Relaxed structures from a DFT study of Mg on Si's site at the 30° Shockley partial in Si (Fd-3m)

They can include metastable forms and reference structures, such as a clean host or a free molecule. Learned potentials proposed many of the starting structures, and made any amorphous part.

The defect in the perfect supercell (MgSi575, charge +2, net moment 2 μB), relaxed in r2SCAN:
576
Lattice="20.0042 -18.8602 0 20.0042 18.8602 0 0 0 15.3993" pbc="T T T"
Si 20.005 -16.5 0.002
Si 22.228 -15.717 0.002
Si 15.559 -13.354 0.002
Si 22.224 -13.359 0.002
Si 17.782 -12.572 0.002
Si 24.447 -12.577 0.003
Si 11.114 -10.214 0
Si 17.781 -10.214 0.001
Si 24.443 -10.218 0.003
Si 13.336 -9.431 0.001
Si 20.003 -9.429 0.002
Si 26.669 -9.433 0.005
Si 13.336 -7.071 0
Si 20 -7.071 0.001
Si 26.635 -7.074 0.017
Si 8.891 -6.288 0.001
Si 15.557 -6.287 0.001
Si 22.221 -6.285 0.003
Si 28.857 -6.281 0.029
Si 8.891 -3.929 0
Si 15.558 -3.929 0.001
Si 22.222 -3.927 0.002
Si 28.883 -3.92 0
Si 35.568 -3.92 0.008
Si 4.447 -3.144 0.001
Si 11.113 -3.145 0.001
Si 17.78 -3.144 0.001
Si 24.443 -3.141 0.003
Si 31.1 -3.115 0.026
Si 4.446 -0.786 0.001
Si 11.114 -0.787 0.001
Si 17.781 -0.786 0.001
Si 24.445 -0.783 0.001
Si 31.108 -0.75 0.014
Si 37.791 -0.78 0.003
Si 0.005 0.002 0.002
Si 6.668 -0.004 0.001
Si 13.336 -0.003 0.001
Si 20.002 0 0.002
Si 26.667 0.003 0.003
Si 33.342 0.002 0.005
Si 6.666 2.354 0.002
Si 13.336 2.356 0.001
Si 20.004 2.358 0.001
Si 26.668 2.361 0.001
Si 33.341 2.365 0.002
Si 8.89 3.136 0.002
Si 15.559 3.137 0.001
Si 22.225 3.144 0.001
Si 28.89 3.147 0.002
Si 35.565 3.147 0.003
Si 8.887 5.495 0.003
Si 15.562 5.495 0.002
Si 22.227 5.502 0.001
Si 28.893 5.506 0
Si 11.111 6.277 0.004
Si 17.783 6.283 0.002
Si 24.448 6.288 0.001
Si 31.116 6.286 0.001
Si 11.108 8.638 0.01
Si 17.788 8.641 0.002
Si 24.45 8.645 0
Si 13.344 9.387 0.015
Si 20.008 9.43 0.001
Si 26.672 9.43 0.001
Si 20.012 11.787 0.001
Si 26.674 11.788 0
Si 15.602 12.579 0.015
Si 22.233 12.574 0
Si 22.229 14.932 0
Si 17.788 15.721 0.002
Si 13.449 11.71 0.181
Si 18.894 -15.715 1.927
Si 18.892 -13.358 1.927
Si 25.558 -13.362 1.927
Si 14.447 -12.571 1.927
Si 21.114 -12.574 1.928
Si 14.447 -10.213 1.926
Si 21.112 -10.217 1.927
Si 27.778 -10.221 1.929
Si 10.002 -9.431 1.925
Si 16.669 -9.429 1.927
Si 23.334 -9.431 1.929
Si 10.003 -7.072 1.924
Si 16.668 -7.071 1.926
Si 23.32 -7.074 1.932
Si 30 -7.08 1.931
Si 12.224 -6.288 1.925
Si 18.89 -6.286 1.927
Si 25.536 -6.283 1.942
Si 5.558 -3.929 1.925
Si 12.225 -3.929 1.925
Si 18.891 -3.928 1.926
Si 25.553 -3.926 1.928
Si 32.234 -3.92 1.931
Si 7.78 -3.145 1.926
Si 14.447 -3.145 1.926
Si 21.112 -3.142 1.927
Si 27.775 -3.139 1.93
Si 34.455 -3.137 1.931
Si 1.115 -0.783 1.927
Si 7.78 -0.788 1.926
Si 14.447 -0.786 1.925
Si 21.113 -0.785 1.926
Si 27.777 -0.78 1.928
Si 34.455 -0.779 1.929
Si 3.337 0 1.927
Si 10.002 -0.004 1.926
Si 16.669 -0.003 1.926
Si 23.334 0.002 1.927
Si 29.994 0.018 1.94
Si 36.677 0.004 1.927
Si 3.334 2.357 1.927
Si 10.001 2.354 1.927
Si 16.671 2.355 1.926
Si 23.336 2.359 1.926
Si 30.002 2.374 1.929
Si 36.676 2.362 1.927
Si 5.556 3.141 1.927
Si 12.223 3.136 1.927
Si 18.892 3.142 1.927
Si 25.558 3.145 1.926
Si 32.228 3.147 1.928
Si 12.224 5.494 1.929
Si 18.895 5.5 1.926
Si 25.56 5.503 1.925
Si 32.229 5.506 1.926
Si 7.777 6.281 1.928
Si 14.452 6.261 1.935
Si 21.116 6.287 1.926
Si 27.781 6.288 1.926
Si 14.46 8.616 1.945
Si 21.118 8.644 1.926
Si 27.784 8.646 1.924
Si 9.996 9.424 1.932
Si 16.674 9.428 1.925
Si 23.34 9.431 1.926
Si 16.704 11.787 1.944
Si 23.342 11.788 1.925
Si 18.919 12.577 1.934
Si 25.563 12.573 1.925
Si 18.899 14.935 1.928
Si 21.121 15.719 1.926
Si 32.22 -6.281 1.957
Si 11.114 -10.213 3.85
Si 13.335 -7.071 3.85
Si 8.892 -6.288 3.85
Si 8.892 -3.93 3.85
Si 28.892 -3.928 3.85
Si 17.781 -0.787 3.85
Si 22.227 5.502 3.85
Si 24.451 8.645 3.85
Si 26.672 9.431 3.85
Si 26.675 11.788 3.849
Si 15.561 12.578 3.85
Si 20.005 -16.501 3.851
Si 22.227 -15.717 3.852
Si 15.559 -13.356 3.851
Si 22.225 -13.36 3.852
Si 17.781 -12.572 3.852
Si 24.447 -12.575 3.852
Si 17.78 -10.215 3.851
Si 24.445 -10.218 3.852
Si 13.336 -9.429 3.851
Si 20.001 -9.43 3.852
Si 26.667 -9.432 3.853
Si 19.996 -7.072 3.853
Si 26.665 -7.074 3.853
Si 15.556 -6.287 3.85
Si 22.215 -6.285 3.857
Si 28.887 -6.286 3.853
Si 15.558 -3.928 3.85
Si 22.222 -3.928 3.852
Si 35.568 -3.924 3.853
Si 4.449 -3.143 3.851
Si 11.114 -3.146 3.85
Si 17.779 -3.144 3.851
Si 24.444 -3.14 3.853
Si 31.113 -3.138 3.853
Si 4.447 -0.786 3.851
Si 11.114 -0.788 3.851
Si 24.445 -0.783 3.852
Si 31.116 -0.778 3.852
Si 37.789 -0.782 3.851
Si 0.003 0.002 3.851
Si 6.669 -0.002 3.851
Si 13.336 -0.004 3.851
Si 20.002 0 3.851
Si 26.666 0.003 3.853
Si 33.339 0.004 3.852
Si 6.668 2.356 3.851
Si 13.336 2.354 3.852
Si 20.004 2.358 3.85
Si 26.669 2.361 3.851
Si 33.341 2.363 3.852
Si 8.89 3.139 3.852
Si 15.56 3.132 3.854
Si 22.225 3.144 3.851
Si 35.563 3.146 3.852
Si 28.889 3.151 3.854
Si 8.889 5.497 3.852
Si 15.565 5.489 3.859
Si 28.893 5.508 3.851
Si 11.112 6.281 3.853
Si 17.783 6.284 3.852
Si 24.449 6.288 3.85
Si 31.117 6.288 3.851
Si 11.111 8.639 3.854
Si 17.785 8.643 3.853
Si 13.332 9.426 3.851
Si 20.008 9.43 3.852
Si 13.341 11.785 3.871
Si 20.019 11.787 3.858
Si 22.238 12.575 3.853
Si 22.231 14.933 3.851
Si 17.786 15.72 3.851
Si 18.893 -15.715 5.776
Si 18.892 -13.358 5.776
Si 25.559 -13.361 5.776
Si 14.447 -12.571 5.776
Si 21.114 -12.573 5.776
Si 14.447 -10.213 5.775
Si 21.113 -10.216 5.776
Si 27.78 -10.218 5.776
Si 10.002 -9.43 5.775
Si 16.669 -9.429 5.776
Si 23.334 -9.431 5.777
Si 10.003 -7.071 5.775
Si 16.665 -7.071 5.775
Si 23.332 -7.073 5.776
Si 30.001 -7.074 5.776
Si 12.225 -6.287 5.776
Si 18.885 -6.286 5.776
Si 25.554 -6.286 5.776
Si 32.22 -6.281 5.776
Si 5.56 -3.929 5.775
Si 12.225 -3.929 5.775
Si 18.89 -3.928 5.775
Si 25.558 -3.928 5.776
Si 32.229 -3.923 5.775
Si 7.781 -3.145 5.775
Si 14.447 -3.145 5.776
Si 21.111 -3.142 5.776
Si 27.78 -3.142 5.776
Si 34.452 -3.139 5.775
Si 1.114 -0.784 5.775
Si 7.781 -0.787 5.775
Si 14.447 -0.787 5.776
Si 21.112 -0.784 5.776
Si 27.781 -0.783 5.775
Si 34.453 -0.781 5.775
Si 3.336 0 5.776
Si 10.002 -0.003 5.776
Si 16.67 -0.006 5.776
Si 23.333 0.003 5.776
Si 30.002 0.005 5.775
Si 36.676 0.003 5.776
Si 3.334 2.358 5.776
Si 10.002 2.355 5.776
Si 16.673 2.351 5.776
Si 23.336 2.36 5.775
Si 30.005 2.364 5.775
Si 36.675 2.361 5.775
Si 5.556 3.141 5.776
Si 12.224 3.138 5.776
Si 18.893 3.141 5.776
Si 25.557 3.146 5.775
Si 32.227 3.147 5.775
Si 12.224 5.496 5.776
Si 18.896 5.5 5.776
Si 25.56 5.504 5.775
Si 32.229 5.505 5.775
Si 7.777 6.284 5.777
Si 14.446 6.281 5.777
Si 21.117 6.286 5.776
Si 27.781 6.291 5.775
Si 14.449 8.641 5.776
Si 21.119 8.643 5.775
Si 27.784 8.649 5.775
Si 9.998 9.428 5.776
Si 16.669 9.431 5.776
Si 23.341 9.431 5.775
Si 16.676 11.79 5.775
Si 23.349 11.787 5.774
Si 18.898 12.577 5.775
Si 25.568 12.574 5.775
Si 18.898 14.934 5.775
Si 21.12 15.719 5.775
Si 20.005 -16.501 7.7
Si 22.227 -15.717 7.701
Si 15.559 -13.356 7.7
Si 22.226 -13.359 7.7
Si 17.781 -12.572 7.7
Si 24.448 -12.575 7.701
Si 11.114 -10.213 7.7
Si 17.78 -10.214 7.7
Si 24.446 -10.217 7.7
Si 13.336 -9.429 7.701
Si 20.002 -9.43 7.701
Si 26.668 -9.431 7.7
Si 13.335 -7.071 7.7
Si 19.997 -7.072 7.699
Si 26.665 -7.073 7.699
Si 8.893 -6.288 7.701
Si 15.556 -6.286 7.702
Si 22.216 -6.285 7.696
Si 28.887 -6.286 7.699
Si 8.892 -3.929 7.7
Si 15.558 -3.928 7.7
Si 22.222 -3.927 7.699
Si 28.893 -3.927 7.701
Si 35.568 -3.924 7.697
Si 4.449 -3.143 7.7
Si 11.114 -3.146 7.701
Si 17.78 -3.145 7.701
Si 24.444 -3.14 7.699
Si 31.113 -3.137 7.698
Si 4.447 -0.785 7.7
Si 11.114 -0.787 7.7
Si 17.781 -0.787 7.701
Si 24.445 -0.782 7.699
Si 31.116 -0.777 7.698
Si 37.789 -0.782 7.699
Si 0.003 0.002 7.7
Si 6.67 -0.002 7.7
Si 13.336 -0.004 7.701
Si 20.002 0 7.701
Si 26.666 0.004 7.698
Si 33.339 0.005 7.699
Si 6.668 2.356 7.7
Si 13.336 2.354 7.7
Si 20.004 2.358 7.701
Si 26.669 2.362 7.699
Si 33.341 2.363 7.699
Si 8.89 3.139 7.701
Si 15.559 3.133 7.699
Si 22.225 3.144 7.701
Si 35.563 3.147 7.7
Si 28.889 3.152 7.696
Si 8.889 5.497 7.7
Si 15.565 5.491 7.694
Si 22.228 5.501 7.7
Si 28.893 5.509 7.699
Si 11.112 6.281 7.701
Si 17.783 6.284 7.7
Si 24.449 6.288 7.7
Si 31.117 6.289 7.7
Si 11.111 8.639 7.698
Si 17.786 8.643 7.698
Si 24.451 8.645 7.7
Si 13.332 9.427 7.702
Si 20.008 9.43 7.7
Si 26.673 9.431 7.7
Si 13.341 11.786 7.679
Si 20.019 11.787 7.692
Si 26.676 11.789 7.701
Si 15.561 12.578 7.701
Si 22.238 12.576 7.697
Si 22.232 14.933 7.699
Si 17.786 15.72 7.7
Si 18.894 -15.715 9.625
Si 18.892 -13.357 9.624
Si 25.559 -13.362 9.624
Si 14.448 -12.571 9.625
Si 21.115 -12.574 9.625
Si 14.448 -10.213 9.625
Si 21.113 -10.216 9.625
Si 27.778 -10.221 9.622
Si 10.002 -9.43 9.626
Si 16.67 -9.429 9.626
Si 23.335 -9.431 9.624
Si 10.003 -7.072 9.626
Si 16.668 -7.071 9.625
Si 23.32 -7.074 9.62
Si 30 -7.079 9.62
Si 12.225 -6.287 9.626
Si 18.89 -6.286 9.626
Si 25.537 -6.283 9.611
Si 32.218 -6.28 9.595
Si 5.558 -3.929 9.625
Si 12.225 -3.929 9.625
Si 18.891 -3.928 9.625
Si 25.553 -3.925 9.623
Si 32.234 -3.918 9.619
Si 7.78 -3.145 9.625
Si 14.447 -3.144 9.626
Si 21.112 -3.142 9.625
Si 27.776 -3.138 9.622
Si 34.455 -3.137 9.621
Si 1.115 -0.783 9.624
Si 7.78 -0.787 9.625
Si 14.447 -0.786 9.626
Si 21.114 -0.784 9.625
Si 27.777 -0.779 9.623
Si 34.455 -0.778 9.621
Si 3.337 0 9.625
Si 10.002 -0.004 9.625
Si 16.669 -0.003 9.626
Si 23.335 0.002 9.625
Si 29.994 0.02 9.611
Si 36.678 0.004 9.624
Si 3.334 2.358 9.625
Si 10.001 2.354 9.625
Si 16.671 2.356 9.626
Si 23.336 2.359 9.625
Si 30.002 2.376 9.62
Si 36.676 2.362 9.624
Si 5.557 3.141 9.625
Si 12.223 3.136 9.626
Si 18.892 3.142 9.626
Si 25.558 3.145 9.625
Si 32.228 3.148 9.623
Si 12.224 5.495 9.624
Si 18.895 5.5 9.625
Si 25.56 5.503 9.625
Si 32.229 5.507 9.624
Si 7.777 6.282 9.625
Si 14.451 6.263 9.62
Si 21.116 6.287 9.625
Si 27.782 6.289 9.625
Si 14.46 8.618 9.608
Si 21.119 8.644 9.624
Si 27.784 8.647 9.625
Si 9.996 9.424 9.621
Si 16.674 9.428 9.627
Si 23.34 9.431 9.624
Si 16.704 11.787 9.605
Si 23.342 11.788 9.624
Si 18.919 12.578 9.617
Si 25.564 12.574 9.625
Si 18.901 14.935 9.622
Si 21.122 15.72 9.624
Si 13.451 11.709 11.363
Si 20.006 -16.499 11.549
Si 15.559 -13.354 11.549
Si 22.225 -13.359 11.55
Si 24.448 -12.576 11.55
Si 24.444 -10.218 11.549
Si 26.67 -9.433 11.548
Si 26.634 -7.074 11.535
Si 28.856 -6.281 11.523
Si 8.892 -3.929 11.55
Si 22.222 -3.927 11.55
Si 35.569 -3.919 11.542
Si 24.444 -3.141 11.549
Si 31.1 -3.112 11.525
Si 4.446 -0.786 11.55
Si 24.445 -0.783 11.55
Si 37.792 -0.779 11.548
Si 31.108 -0.748 11.535
Si 0.006 0.003 11.549
Si 26.667 0.004 11.549
Si 33.342 0.004 11.547
Si 6.667 2.355 11.55
Si 26.668 2.362 11.55
Si 33.342 2.367 11.548
Si 28.89 3.147 11.549
Si 35.566 3.147 11.549
Si 8.887 5.495 11.549
Si 22.227 5.502 11.55
Si 28.893 5.506 11.55
Si 11.111 6.278 11.55
Si 24.449 6.288 11.55
Si 11.107 8.638 11.543
Si 17.788 8.641 11.549
Si 24.45 8.645 11.549
Si 13.343 9.387 11.541
Si 20.009 9.43 11.55
Si 26.672 9.431 11.55
Si 20.013 11.788 11.549
Si 26.674 11.789 11.549
Si 15.602 12.58 11.537
Si 22.229 14.932 11.55
Si 17.79 15.722 11.549
Si 22.229 -15.717 11.55
Si 17.783 -12.571 11.55
Si 11.114 -10.214 11.55
Si 17.781 -10.213 11.55
Si 13.336 -9.43 11.55
Si 20.004 -9.429 11.551
Si 13.336 -7.071 11.55
Si 20 -7.071 11.551
Si 8.892 -6.288 11.55
Si 15.557 -6.287 11.551
Si 22.221 -6.285 11.55
Si 15.558 -3.928 11.55
Si 28.883 -3.919 11.551
Si 4.447 -3.144 11.55
Si 11.114 -3.145 11.55
Si 17.78 -3.144 11.551
Si 11.114 -0.786 11.55
Si 17.781 -0.786 11.55
Si 6.669 -0.003 11.55
Si 13.336 -0.003 11.551
Si 20.003 0 11.55
Si 13.336 2.356 11.551
Si 20.004 2.358 11.55
Si 8.889 3.137 11.55
Si 15.559 3.137 11.551
Si 22.225 3.144 11.55
Si 15.563 5.495 11.55
Si 17.783 6.283 11.55
Si 31.117 6.287 11.55
Si 22.233 12.574 11.55
Si 18.9 -15.71 13.476
Si 18.895 -13.352 13.475
Si 25.549 -13.37 13.476
Si 14.447 -12.574 13.475
Si 21.118 -12.571 13.476
Si 14.447 -10.214 13.475
Si 21.115 -10.213 13.476
Si 27.758 -10.243 13.476
Si 10.002 -9.431 13.475
Si 16.67 -9.43 13.476
Si 23.339 -9.429 13.476
Si 10.003 -7.072 13.474
Si 16.668 -7.071 13.475
Si 23.331 -7.071 13.476
Si 29.78 -7.149 13.474
Si 12.224 -6.288 13.475
Si 18.89 -6.286 13.476
Si 25.554 -6.283 13.476
Mg 32.222 -6.284 13.475
Si 5.558 -3.929 13.475
Si 12.225 -3.929 13.475
Si 18.891 -3.928 13.475
Si 25.552 -3.925 13.475
Si 32.228 -3.695 13.474
Si 7.78 -3.145 13.475
Si 14.447 -3.145 13.475
Si 21.112 -3.142 13.476
Si 27.773 -3.138 13.475
Si 34.481 -3.114 13.475
Si 1.112 -0.786 13.475
Si 7.78 -0.786 13.475
Si 14.448 -0.786 13.475
Si 21.113 -0.784 13.475
Si 27.776 -0.779 13.475
Si 34.47 -0.749 13.475
Si 3.335 -0.003 13.475
Si 10.002 -0.003 13.475
Si 16.67 -0.003 13.476
Si 23.335 0.001 13.475
Si 29.999 0.003 13.475
Si 36.694 0.018 13.475
Si 3.33 2.354 13.475
Si 10.002 2.356 13.475
Si 16.672 2.355 13.475
Si 23.336 2.359 13.475
Si 30.003 2.366 13.475
Si 36.681 2.375 13.475
Si 5.553 3.133 13.476
Si 12.224 3.14 13.476
Si 18.893 3.142 13.476
Si 25.558 3.145 13.475
Si 32.228 3.142 13.475
Si 12.225 5.5 13.476
Si 18.895 5.5 13.475
Si 25.559 5.503 13.475
Si 32.229 5.504 13.475
Si 7.768 6.262 13.476
Si 14.45 6.277 13.476
Si 21.116 6.287 13.475
Si 27.781 6.288 13.475
Si 14.459 8.637 13.476
Si 21.118 8.644 13.475
Si 27.783 8.647 13.474
Si 9.984 9.388 13.476
Si 16.678 9.425 13.476
Si 23.34 9.431 13.475
Si 16.682 11.781 13.475
Si 23.343 11.788 13.474
Si 18.902 12.574 13.475
Si 25.564 12.574 13.475
Si 18.895 14.932 13.475
Si 21.118 15.717 13.475
